Relaxed structures from a DFT study of these cases:
- Hf (P63/mmc)
- pseudomorphic Hf on monolayer MoS2

They can include metastable forms and reference structures, such as a clean host or a free molecule. Learned potentials proposed many of the starting structures, and made any amorphous part.

Whole layers (HfMoS2, net moment 2.1 μB), relaxed in r2SCAN+rVV10:
4
Lattice="3.1724 0 0 1.5862 2.7474 0 0 0 25.1" pbc="T T F"
S 1.586 0.916 1.872
Mo 0 0 3.387
S 1.586 0.916 5.227
Hf 3.172 1.832 7.09

Whole layers (HfMoS2, net moment 0.5 μB), relaxed in r2SCAN+rVV10:
4
Lattice="3.1724 0 0 1.5862 2.7474 0 0 0 25.1" pbc="T T F"
S 1.586 0.916 1.987
Mo 0 0 3.536
S 1.586 0.916 5.141
Hf 1.586 0.916 7.674

Whole layers (HfMoS2, net moment 0.6 μB), relaxed in r2SCAN+rVV10:
4
Lattice="3.1724 0 0 1.5862 2.7474 0 0 0 25.1" pbc="T T F"
S 1.388 0.801 2.026
Mo 4.56 2.633 3.55
S 1.388 0.801 5.264
Hf 4.56 2.633 6.957

Whole layers (HfMoS2), relaxed in PBEsol:
4
Lattice="3.1408 0 0 1.5704 2.72 0 0 0 24.85" pbc="T T F"
S 1.57 0.907 1.94
Mo 0 0 3.472
S 1.57 0.907 5.166
Hf 0 0 6.843

Whole layers (HfMoS2), relaxed in rev-vdW-DF2:
4
Lattice="3.1701 0 0 1.585 2.7454 0 0 0 25.0817" pbc="T T F"
S 1.585 0.915 1.957
Mo 0 0 3.495
S 1.585 0.915 5.212
Hf 0 0 6.913

Whole layers (Hf2MoS2, net moment 1 μB), relaxed in r2SCAN+rVV10:
5
Lattice="3.1724 0 0 1.5862 2.7474 0 0 0 25.1" pbc="T T F"
S 1.586 0.916 1.937
Mo 0 0 3.469
S 1.586 0.916 5.176
Hf 0 0 6.982
Hf 1.586 0.916 9.395

Whole layers (Hf2MoS2, net moment 1 μB), relaxed in r2SCAN+rVV10:
5
Lattice="3.1724 0 0 1.5862 2.7474 0 0 0 25.1" pbc="T T F"
S 1.428 0.824 1.976
Mo 4.6 2.656 3.501
S 1.428 0.824 5.232
Hf 4.6 2.656 7.016
Hf 3.014 1.74 9.394

Whole layers (Hf2MoS2, net moment 1.3 μB), relaxed in r2SCAN+rVV10:
5
Lattice="3.1724 0 0 1.5862 2.7474 0 0 0 25.1" pbc="T T F"
S 1.586 0.916 1.965
Mo 0 0 3.517
S 1.586 0.916 5.115
Hf 1.586 0.916 7.767
Hf 3.172 1.832 10.127

Whole layers (Hf2MoS2, net moment 0.8 μB), relaxed in r2SCAN+rVV10:
5
Lattice="3.1724 0 0 1.5862 2.7474 0 0 0 25.1" pbc="T T F"
S 1.424 0.822 2.012
Mo 4.597 2.654 3.564
S 1.424 0.822 5.161
Hf 1.432 0.827 7.782
Hf 4.605 2.659 10.133

Whole layers (Hf2MoS2, net moment 1.7 μB), relaxed in r2SCAN+rVV10:
5
Lattice="3.1724 0 0 1.5862 2.7474 0 0 0 25.1" pbc="T T F"
S 1.586 0.916 1.892
Mo 0 0 3.414
S 1.586 0.916 5.207
Hf 3.172 1.832 7.133
Hf 1.586 0.916 9.502

Whole layers (Hf2MoS2), relaxed in r2SCAN+rVV10:
5
Lattice="3.1724 0 0 1.5862 2.7474 0 0 0 25.1" pbc="T T F"
S 1.745 1.007 1.95
Mo 0.159 0.092 3.465
S 1.744 1.007 5.263
Hf 3.331 1.923 7.151
Hf 0.159 0.092 9.479

Whole layers (Hf2MoS2), relaxed in PBEsol:
5
Lattice="3.1408 0 0 1.5704 2.72 0 0 0 24.85" pbc="T T F"
S 1.57 0.907 1.897
Mo 0 0 3.442
S 1.57 0.907 5.118
Hf 0 0 6.943
Hf 1.57 0.907 9.327

Whole layers (Hf2MoS2), relaxed in rev-vdW-DF2:
5
Lattice="3.1701 0 0 1.585 2.7454 0 0 0 25.0817" pbc="T T F"
S 1.585 0.915 1.916
Mo 0 0 3.469
S 1.585 0.915 5.166
Hf 0 0 7.013
Hf 1.585 0.915 9.402

Whole layers (Hf3MoS2, net moment 0.9 μB), relaxed in r2SCAN+rVV10:
6
Lattice="3.1724 0 0 1.5862 2.7474 0 0 0 25.1" pbc="T T F"
S 1.586 0.916 1.919
Mo 0 0 3.447
S 1.586 0.916 5.156
Hf 0 0 6.908
Hf 1.586 0.916 9.497
Hf 3.172 1.832 11.907

Whole layers (Hf3MoS2, net moment 0.9 μB), relaxed in r2SCAN+rVV10:
6
Lattice="3.1724 0 0 1.5862 2.7474 0 0 0 25.1" pbc="T T F"
S 1.586 0.916 1.928
Mo 0 0 3.449
S 1.586 0.916 5.176
Hf 0 0 6.907
Hf 3.172 1.832 9.466
Hf 1.586 0.916 11.876

Whole layers (Hf3MoS2), relaxed in r2SCAN+rVV10:
6
Lattice="3.1724 0 0 1.5862 2.7474 0 0 0 25.1" pbc="T T F"
S 1.586 0.916 1.874
Mo 0 0 3.393
S 1.586 0.916 5.189
Hf 3.172 1.832 7.08
Hf 0 0 9.549
Hf 1.586 0.916 11.99

Whole layers (Hf3MoS2, net moment 1.7 μB), relaxed in r2SCAN+rVV10:
6
Lattice="3.1724 0 0 1.5862 2.7474 0 0 0 25.1" pbc="T T F"
S 1.454 0.84 1.9
Mo 4.626 2.671 3.419
S 1.454 0.839 5.218
Hf 3.04 1.755 7.107
Hf 4.627 2.671 9.583
Hf 3.04 1.755 12.008

Whole layers (Hf3MoS2, net moment 1.1 μB), relaxed in r2SCAN+rVV10:
6
Lattice="3.1724 0 0 1.5862 2.7474 0 0 0 25.1" pbc="T T F"
S 1.586 0.916 1.845
Mo 0 0 3.373
S 1.586 0.916 5.144
Hf 3.172 1.832 7.121
Hf 1.586 0.916 9.612
Hf 3.172 1.832 12.034

Whole layers (Hf3MoS2, net moment 1.4 μB), relaxed in r2SCAN+rVV10:
6
Lattice="3.1724 0 0 1.5862 2.7474 0 0 0 25.1" pbc="T T F"
S 1.586 0.916 1.85
Mo 0 0 3.377
S 1.586 0.916 5.151
Hf 3.172 1.832 7.107
Hf 1.586 0.916 9.605
Hf 0 0 12.039

Whole layers (Hf3MoS2, net moment 0.7 μB), relaxed in r2SCAN+rVV10:
6
Lattice="3.1724 0 0 1.5862 2.7474 0 0 0 25.1" pbc="T T F"
S 0.926 0.535 2.016
Mo 4.098 2.366 3.537
S 0.925 0.534 5.268
Hf 4.098 2.366 6.991
Hf 2.511 1.45 9.541
Hf 4.098 2.366 11.937

Whole layers (Hf3MoS2, net moment 0.7 μB), relaxed in r2SCAN+rVV10:
6
Lattice="3.1724 0 0 1.5862 2.7474 0 0 0 25.1" pbc="T T F"
S 1.586 0.916 1.943
Mo 0 0 3.495
S 1.586 0.916 5.094
Hf 1.586 0.916 7.697
Hf 0 0 10.217
Hf 1.586 0.916 12.626

Whole layers (Hf3MoS2, net moment 1.4 μB), relaxed in r2SCAN+rVV10:
6
Lattice="3.1724 0 0 1.5862 2.7474 0 0 0 25.1" pbc="T T F"
S 1.586 0.916 1.934
Mo 0 0 3.487
S 1.586 0.916 5.085
Hf 1.586 0.916 7.691
Hf 0 0 10.225
Hf 3.172 1.832 12.651

Whole layers (Hf3MoS2, net moment 0.6 μB), relaxed in r2SCAN+rVV10:
6
Lattice="3.1724 0 0 1.5862 2.7474 0 0 0 25.1" pbc="T T F"
S 1.296 0.748 2.074
Mo 4.467 2.579 3.617
S 1.281 0.74 5.257
Hf 2.151 1.242 7.602
Hf 0.55 0.318 10.137
Hf 2.152 1.242 12.545

Whole layers (Hf3MoS2, net moment 1.5 μB), relaxed in r2SCAN+rVV10:
6
Lattice="3.1724 0 0 1.5862 2.7474 0 0 0 25.1" pbc="T T F"
S 1.586 0.916 1.923
Mo 0 0 3.474
S 1.586 0.916 5.075
Hf 1.586 0.916 7.702
Hf 3.172 1.832 10.251
Hf 0 0 12.672

Whole layers (Hf3MoS2, net moment 0.2 μB), relaxed in r2SCAN+rVV10:
6
Lattice="3.1724 0 0 1.5862 2.7474 0 0 0 25.1" pbc="T T F"
S 1.586 0.916 1.93
Mo 0 0 3.481
S 1.586 0.916 5.081
Hf 1.586 0.916 7.709
Hf 3.172 1.832 10.245
Hf 1.586 0.916 12.653

Whole layers (Hf3MoS2, net moment 0.6 μB), relaxed in r2SCAN+rVV10:
6
Lattice="3.1724 0 0 1.5862 2.7474 0 0 0 25.1" pbc="T T F"
S 2.247 1.297 2.328
Mo 0.661 0.382 3.855
S 2.247 1.297 5.57
Hf 0.661 0.382 7.314
Hf 2.248 1.298 9.902
Hf 0.661 0.382 12.288

Whole layers (Hf3MoS2), relaxed in PBEsol:
6
Lattice="3.1408 0 0 1.5704 2.72 0 0 0 24.85" pbc="T T F"
S 1.57 0.907 1.881
Mo 0 0 3.418
S 1.57 0.907 5.113
Hf 0 0 6.866
Hf 1.57 0.907 9.436
Hf 0 0 11.789

Whole layers (Hf3MoS2), relaxed in rev-vdW-DF2:
6
Lattice="3.1701 0 0 1.585 2.7454 0 0 0 25.0817" pbc="T T F"
S 1.585 0.915 1.903
Mo 0 0 3.447
S 1.585 0.915 5.166
Hf 0 0 6.94
Hf 1.585 0.915 9.513
Hf 0 0 11.877
